Relaxed point defects in Zr4AlC3 (P63/mmc)

Each is one defect in a periodic cell, named by the atoms that it adds and removes. Nearby atoms may have rearranged, and its site needn't be the most stable one. Unless it was free, the lattice is the bulk crystal's, which may come from another functional.

Mn in place of one Zr atom (Al14C42MnZr55, net moment 2.6 μB), relaxed in r2SCAN:
112
Lattice="-8.3513 -2.893 0 6.681 -5.7859 0 0 0 25.3003" pbc="T T T"
C -3.34 -5.785 0.02
C 0 -5.782 0.021
C 3.337 -5.788 0.021
C -5.01 -2.894 0.02
C -1.672 -2.893 0.02
C 1.674 -2.895 0.021
C 0 0 0.025
Zr -1.669 -6.761 1.339
Zr 1.661 -6.753 1.337
Zr -6.691 -3.853 1.339
Zr -3.341 -3.857 1.335
Zr 3.348 -3.864 1.337
Zr 0.002 -3.848 1.337
Zr -1.662 -0.958 1.339
C -0.022 -7.725 2.797
C -5.012 -4.824 2.812
C -1.667 -4.821 2.812
C 1.67 -4.822 2.817
C 5.031 -4.836 2.797
C -3.342 -1.926 2.812
C 0.002 -1.904 2.797
Mn 0 0 3.807
Zr -3.318 -5.811 3.968
Zr -0.009 -5.812 3.971
Zr 3.368 -5.781 3.971
Zr -5.044 -2.9 3.968
Zr -1.659 -2.861 3.968
Zr 1.652 -2.872 3.971
Al -1.647 -6.956 6.286
Al 1.663 -6.782 6.322
Al -3.341 -3.857 6.316
Al -6.871 -3.774 6.286
Al -0.024 -3.835 6.322
Al 3.372 -3.848 6.322
Al -1.503 -0.841 6.286
Zr -3.334 -5.794 8.675
Zr -0.002 -5.789 8.67
Zr 3.344 -5.786 8.67
Zr -5.021 -2.895 8.675
Zr -1.667 -2.884 8.675
Zr 1.669 -2.89 8.67
Zr 0 0 8.728
C -5.006 -4.826 9.841
C -1.668 -4.815 9.841
C 1.67 -4.822 9.838
C -3.347 -1.93 9.841
C 0.007 -7.708 9.864
C 5.002 -4.819 9.864
C 0.002 -1.938 9.864
Zr 1.67 -6.75 11.318
Zr -1.669 -6.746 11.328
Zr -6.678 -3.861 11.328
Zr -3.341 -3.857 11.317
Zr 0 -3.857 11.318
Zr 3.341 -3.857 11.318
Zr -1.674 -0.965 11.328
C -3.341 -5.785 12.637
C 0 -5.785 12.638
C 3.34 -5.786 12.638
C -5.01 -2.893 12.637
C -1.671 -2.894 12.637
C 1.67 -2.894 12.638
C 0 0 12.64
Zr 0.001 -7.715 13.952
Zr -5.01 -4.822 13.951
Zr -1.67 -4.821 13.951
Zr 1.67 -4.822 13.951
Zr 5.01 -4.821 13.952
Zr -3.341 -1.929 13.951
Zr 0 -1.929 13.952
C -1.67 -6.75 15.427
C 1.67 -6.75 15.426
C -6.681 -3.857 15.427
C -3.341 -3.857 15.425
C 0 -3.857 15.426
C 3.34 -3.857 15.426
C -1.67 -0.964 15.427
Zr -3.34 -5.785 16.593
Zr 0 -5.786 16.593
Zr 3.34 -5.786 16.593
Zr -5.01 -2.893 16.593
Zr -1.671 -2.893 16.593
Zr 1.67 -2.893 16.593
Zr 0 0 16.594
Al 0.005 -7.712 18.979
Al -5.006 -4.819 18.978
Al -1.675 -4.819 18.978
Al 1.67 -4.822 18.978
Al 5.006 -4.819 18.979
Al -3.34 -1.934 18.978
Al 0 -1.934 18.979
Zr -3.341 -5.786 21.361
Zr -0.001 -5.785 21.359
Zr 3.34 -5.787 21.359
Zr -5.011 -2.892 21.361
Zr -1.67 -2.893 21.361
Zr 1.671 -2.893 21.359
Zr 0 0 21.36
C -1.671 -6.749 22.532
C 1.67 -6.75 22.533
C -6.68 -3.857 22.532
C -3.341 -3.857 22.534
C 0.001 -3.857 22.533
C 3.34 -3.858 22.533
C -1.671 -0.965 22.532
Zr -0.001 -7.713 24
Zr -5.012 -4.822 24.004
Zr -1.67 -4.822 24.004
Zr 1.67 -4.822 24.002
Zr 5.01 -4.823 24
Zr -3.34 -1.928 24.004
Zr 0.002 -1.929 24

Mn in place of one Al atom (Al13C42MnZr56, net moment 3 μB), relaxed in r2SCAN:
112
Lattice="-8.3513 -2.893 0 6.681 -5.7859 0 0 0 25.3003" pbc="T T T"
Zr 1.677 -6.751 1.303
Zr -1.668 -6.749 1.282
Zr -6.676 -3.86 1.307
Zr -3.339 -3.852 1.303
Zr 0.005 -3.852 1.307
Zr 3.338 -3.856 1.307
Zr -1.671 -0.966 1.303
C 0.011 -7.72 2.747
C -1.667 -4.81 2.747
C 5.003 -4.824 2.747
C -5.02 -4.827 2.789
C 1.673 -4.807 2.789
C -3.338 -1.927 2.791
C 0.014 -1.934 2.789
Zr -1.672 -8.666 3.903
Zr -3.326 -5.786 3.903
Zr -0.005 -5.794 3.903
Zr 3.35 -5.782 3.951
Zr -5.014 -2.887 3.951
Zr -1.668 -2.899 3.952
Zr 1.673 -2.892 3.986
Mn -1.668 -6.75 6.326
Al 1.524 -6.718 6.326
Al -0.222 -4.097 6.326
Al -3.289 -4 6.326
Al 3.664 -3.933 6.326
Al -6.774 -3.54 6.326
Al -1.569 -0.845 6.326
Zr -1.673 -8.666 8.749
Zr -3.326 -5.787 8.749
Zr -0.006 -5.794 8.749
Zr 3.349 -5.782 8.701
Zr -5.015 -2.887 8.7
Zr -1.669 -2.899 8.7
Zr 1.672 -2.892 8.665
C 0.011 -7.72 9.905
C -5.02 -4.827 9.862
C -1.667 -4.81 9.905
C 1.672 -4.807 9.863
C 5.003 -4.825 9.905
C -3.338 -1.928 9.861
C 0.013 -1.934 9.862
Zr 1.676 -6.751 11.349
Zr -6.677 -3.86 11.345
Zr -3.339 -3.852 11.349
Zr 0.004 -3.852 11.345
Zr 3.338 -3.856 11.345
Zr -1.672 -0.966 11.349
Zr -1.668 -6.749 11.37
C -3.341 -5.783 12.664
C 0.005 -5.783 12.664
C 3.342 -5.785 12.66
C -5.008 -2.892 12.66
C -1.668 -2.891 12.66
C 1.672 -2.892 12.661
C 0.002 -0.002 12.664
Zr 0.003 -7.714 13.974
Zr -5.008 -4.82 13.971
Zr -1.669 -4.819 13.974
Zr 1.673 -4.821 13.971
Zr 5.012 -4.821 13.974
Zr -3.338 -1.928 13.972
Zr 0.001 -1.927 13.971
C -1.668 -6.749 15.444
C 1.672 -6.749 15.441
C -6.679 -3.856 15.441
C -3.338 -3.856 15.441
C 0.002 -3.856 15.441
C 3.343 -3.856 15.441
C -1.668 -0.963 15.441
Zr -3.339 -5.785 16.607
Zr 0.002 -5.784 16.607
Zr 3.342 -5.786 16.606
Zr -8.349 -2.892 16.607
Zr -5.008 -2.892 16.606
Zr -1.669 -2.891 16.606
Zr 1.672 -2.892 16.605
Al 0.011 -7.716 18.976
Al -5.014 -4.818 18.976
Al -1.667 -4.812 18.976
Al 1.675 -4.818 18.976
Al 5.005 -4.826 18.976
Al -3.339 -1.927 18.976
Al 0.004 -1.933 18.976
Zr -3.339 -5.785 21.345
Zr 0.003 -5.784 21.345
Zr 3.342 -5.785 21.346
Zr -8.349 -2.892 21.345
Zr -5.007 -2.892 21.346
Zr -1.668 -2.891 21.346
Zr 1.673 -2.892 21.347
C -1.668 -6.749 22.508
C 1.672 -6.749 22.511
C -6.679 -3.856 22.511
C -3.338 -3.856 22.511
C 0.002 -3.856 22.511
C 3.343 -3.856 22.511
C -1.668 -0.963 22.511
Zr 0.004 -7.714 23.978
Zr -5.008 -4.82 23.981
Zr -1.668 -4.819 23.978
Zr 1.673 -4.821 23.981
Zr 5.012 -4.821 23.978
Zr -3.338 -1.927 23.98
Zr 0.002 -1.927 23.981
C -3.341 -5.783 25.288
C 0.005 -5.783 25.288
C 3.342 -5.785 25.292
C -5.008 -2.892 25.293
C -1.668 -2.891 25.292
C 1.673 -2.892 25.291
C 0.002 -0.002 25.288

Mn in place of one C atom (Al14C41MnZr56, net moment 3.7 μB), relaxed in r2SCAN:
112
Lattice="-8.3513 -2.893 0 6.681 -5.7859 0 0 0 25.3003" pbc="T T T"
Zr -1.67 -6.75 1.286
Zr 1.668 -6.75 1.292
Zr -6.68 -3.856 1.288
Zr -3.339 -3.859 1.292
Zr -0.002 -3.857 1.288
Zr 3.341 -3.859 1.288
Zr -1.669 -0.962 1.292
C 0.001 -7.715 2.76
C -5.01 -4.821 2.761
C -1.67 -4.821 2.76
C 1.671 -4.822 2.761
C 5.01 -4.822 2.76
C -3.341 -1.929 2.766
C -0.001 -1.929 2.761
Zr -1.669 -8.678 3.922
Zr -3.34 -5.787 3.922
Zr -0.001 -5.786 3.922
Zr 3.34 -5.785 3.926
Zr -5.012 -2.894 3.926
Zr -1.669 -2.893 3.926
Zr 1.67 -2.893 3.922
Al -1.67 -6.75 6.294
Al 1.657 -6.74 6.292
Al -6.689 -3.866 6.29
Al -3.342 -3.874 6.292
Al 0.011 -3.86 6.29
Al 3.337 -3.846 6.29
Al -1.655 -0.958 6.292
Zr 1.67 -2.893 8.65
Zr -3.341 -5.787 8.664
Zr -0.001 -5.784 8.664
Zr 3.342 -5.784 8.651
Zr -8.35 -2.893 8.664
Zr -5.013 -2.892 8.651
Zr -1.67 -2.895 8.651
C 0 -7.716 9.821
C -5.008 -4.82 9.831
C -1.669 -4.821 9.821
C 1.67 -4.824 9.831
C 5.009 -4.821 9.821
C -3.341 -1.929 9.825
C -0.002 -1.927 9.831
Zr -1.67 -6.75 11.302
Zr 1.681 -6.742 11.278
Zr -6.68 -3.867 11.282
Zr -3.353 -3.852 11.278
Zr 0.008 -3.851 11.282
Zr 3.331 -3.853 11.282
Zr -1.668 -0.978 11.278
C -1.668 -8.669 12.614
C -3.333 -5.793 12.614
C -0.01 -5.789 12.614
C 3.349 -5.778 12.608
C -5.022 -2.889 12.608
C -1.668 -2.904 12.608
C 1.67 -2.893 12.607
Zr 0.057 -7.749 13.887
Zr 4.953 -4.854 13.887
Zr -4.994 -4.841 13.921
Zr -1.669 -4.755 13.887
Zr 1.645 -4.826 13.921
Zr -3.341 -1.929 13.899
Zr 0.009 -1.904 13.921
C 1.624 -6.758 15.367
C -3.311 -3.893 15.367
C -0.021 -3.866 15.393
C 3.358 -3.871 15.393
C -6.678 -3.835 15.393
C -1.654 -0.921 15.367
Zr 3.301 -5.808 16.511
Zr -4.972 -2.916 16.511
Zr 1.67 -2.893 16.546
Zr -1.67 -2.848 16.511
Zr -3.39 -5.769 16.665
Zr 0.039 -5.752 16.665
Zr 0.01 -0.051 16.665
Mn -1.67 -6.75 18.832
Al -5.143 -4.744 18.947
Al 1.804 -4.746 18.947
Al -0.001 -2.082 18.947
Al -3.341 -1.929 18.949
Al 0.605 -7.689 18.965
Al 4.73 -5.358 18.965
Al -1.995 -4.31 18.965
Zr -1.662 -8.672 21.286
Zr -3.339 -5.796 21.286
Zr -0.01 -5.782 21.286
Zr 1.67 -2.893 21.342
Zr 3.297 -5.808 21.385
Zr -4.97 -2.92 21.385
Zr -1.668 -2.844 21.385
C -1.67 -6.75 22.481
C 1.646 -6.756 22.527
C -6.679 -3.856 22.499
C -3.324 -3.875 22.527
C -0.002 -3.856 22.499
C 3.34 -3.86 22.499
C -1.663 -0.941 22.527
Zr -0.005 -7.712 23.958
Zr -5.004 -4.831 23.97
Zr -1.67 -4.827 23.958
Zr 1.659 -4.823 23.97
Zr 5.015 -4.818 23.958
Zr -3.341 -1.929 23.995
Zr 0.005 -1.918 23.97
C -3.34 -5.786 25.282
C -0.001 -5.786 25.282
C 3.341 -5.784 25.286
C -5.012 -2.893 25.286
C -1.669 -2.894 25.286
C 1.67 -2.893 25.283
C 0 0.001 25.282
